Relaxed crystal structures

Hg2BeTe3 (Cmc21), relaxed in HSE06+D3:
{"group": "Cmc2_1", "cell": {"a": 12.923, "b": 7.483, "c": 7.096}, "sites": [["Hg", "8b", 0.1589, 0.1709, 0], ["Be", "4a", 0, 0.3463, 0.4942], ["Te", "4a", 0, 0.3692, 0.8366], ["Te", "8b", 0.1501, 0.1865, 0.3911]]}

Zn2BeO3 (Cmc21), relaxed in HSE06+D3:
{"group": "Cmc2_1", "cell": {"a": 9.143, "b": 5.263, "c": 4.816}, "sites": [["Zn", "8b", 0.1597, 0.1769, 0], ["Be", "4a", 0, 0.3438, 0.5029], ["O", "4a", 0, 0.3796, 0.8448], ["O", "8b", 0.1466, 0.1861, 0.4098]]}

MgZn2O3 (Cmc21), relaxed in HSE06+D3:
{"group": "Cmc2_1", "cell": {"a": 9.686, "b": 5.593, "c": 5.139}, "sites": [["Zn", "8b", 0.1666, 0.1677, 0], ["Mg", "4a", 0, 0.3319, 0.5021], ["O", "4a", 0, 0.337, 0.8829], ["O", "8b", 0.1656, 0.1668, 0.3847]]}

Zn2MnO3 (Cmc21), relaxed in HSE06+D3:
{"group": "Cmc2_1", "cell": {"a": 9.806, "b": 5.665, "c": 5.22}, "sites": [["Zn", "8b", 0.1683, 0.1637, 0], ["Mn", "4a", 0, 0.3346, 0.4994], ["O", "4a", 0, 0.3217, 0.8892], ["O", "8b", 0.1713, 0.1632, 0.3774]]}

CdZn2O3 (Cmc21), relaxed in HSE06+D3:
{"group": "Cmc2_1", "cell": {"a": 10.068, "b": 5.803, "c": 5.297}, "sites": [["Zn", "8b", 0.1708, 0.1641, 0], ["Cd", "4a", 0, 0.3234, 0.4944], ["O", "4a", 0, 0.3079, 0.9122], ["O", "8b", 0.1808, 0.1521, 0.3713]]}

Cd2ZnO3 (Cmc21), relaxed in HSE06+D3:
{"group": "Cmc2_1", "cell": {"a": 10.472, "b": 6.034, "c": 5.43}, "sites": [["Cd", "8b", 0.1625, 0.1728, 0], ["Zn", "4a", 0, 0.3392, 0.5043], ["O", "4a", 0, 0.3608, 0.8665], ["O", "8b", 0.1546, 0.1778, 0.4063]]}

Rb2PbO3 (Cmc21), relaxed in HSE06+D3:
{"group": "Cmc2_1", "cell": {"a": 10.794, "b": 7.265, "c": 5.963}, "sites": [["Rb", "8b", 0.1626, 0.6423, 0.24], ["Pb", "4a", 0, 0.0949, 0.266], ["O", "4a", 0, 0.3637, 0.3447], ["O", "8b", 0.129, 0.0233, 0.0054]]}

Cs2PbO3 (Cmcm), relaxed in HSE06+D3:
{"group": "Cmcm", "cell": {"a": 11.205, "b": 7.712, "c": 5.994}, "sites": [["Cs", "8g", 0.1629, 0.1456, 0.25], ["Pb", "4c", 0, 0.5903, 0.25], ["O", "4c", 0, 0.8517, 0.25], ["O", "8e", 0.3757, 0, 0]]}

K2HfO3 (Cmc21), relaxed in r2SCAN:
{"group": "Cmc2_1", "cell": {"a": 10.428, "b": 6.992, "c": 5.811}, "sites": [["K", "8b", 0.1628, 0.6373, 0.24], ["Hf", "4a", 0, 0.0899, 0.274], ["O", "4a", 0, 0.3564, 0.3353], ["O", "8b", 0.1279, 0.0213, 0.0104]]}

Rb2HfO3 (Cmcm), relaxed in HSE06+D3:
{"group": "Cmcm", "cell": {"a": 10.593, "b": 7.292, "c": 5.792}, "sites": [["Rb", "8g", 0.1623, 0.1418, 0.25], ["Hf", "4c", 0, 0.5874, 0.25], ["O", "4c", 0, 0.847, 0.25], ["O", "8e", 0.3747, 0, 0]]}

K2ZrO3 (Cmc21), relaxed in r2SCAN:
{"group": "Cmc2_1", "cell": {"a": 10.479, "b": 6.968, "c": 5.872}, "sites": [["K", "8b", 0.1634, 0.6378, 0.24], ["Zr", "4a", 0, 0.092, 0.2764], ["O", "4a", 0, 0.3596, 0.3437], ["O", "8b", 0.1281, 0.0229, 0.012]]}

K2ZrO3 (P63/mcm), relaxed in HSE06+D3:
{"group": "P6_3/mcm", "cell": {"a": 5.794, "c": 12.14}, "sites": [["Zr", "4d", "1/3", "2/3", 0], ["K", "2b", 0, 0, 0], ["K", "6g", 0.6905, 0, 0.25], ["O", "12k", 0.3966, 0, 0.0959]]}

K2ZrO3 (Cmc21), relaxed in HSE06+D3:
{"group": "Cmc2_1", "cell": {"a": 10.335, "b": 6.838, "c": 5.811}, "sites": [["K", "8b", 0.1636, 0.638, 0.24], ["Zr", "4a", 0, 0.0933, 0.2753], ["O", "4a", 0, 0.3628, 0.347], ["O", "8b", 0.1289, 0.0246, 0.0103]]}

K2ZrO3 (Pnma), relaxed in HSE06+D3:
{"group": "Pnma", "cell": {"a": 5.821, "b": 10.315, "c": 6.814}, "sites": [["K", "8d", 0.233, 0.4148, 0.8871], ["Zr", "4c", 0.2757, 0.25, 0.3429], ["O", "4c", 0.3452, 0.25, 0.6136], ["O", "8d", 0.0124, 0.3793, 0.273]]}
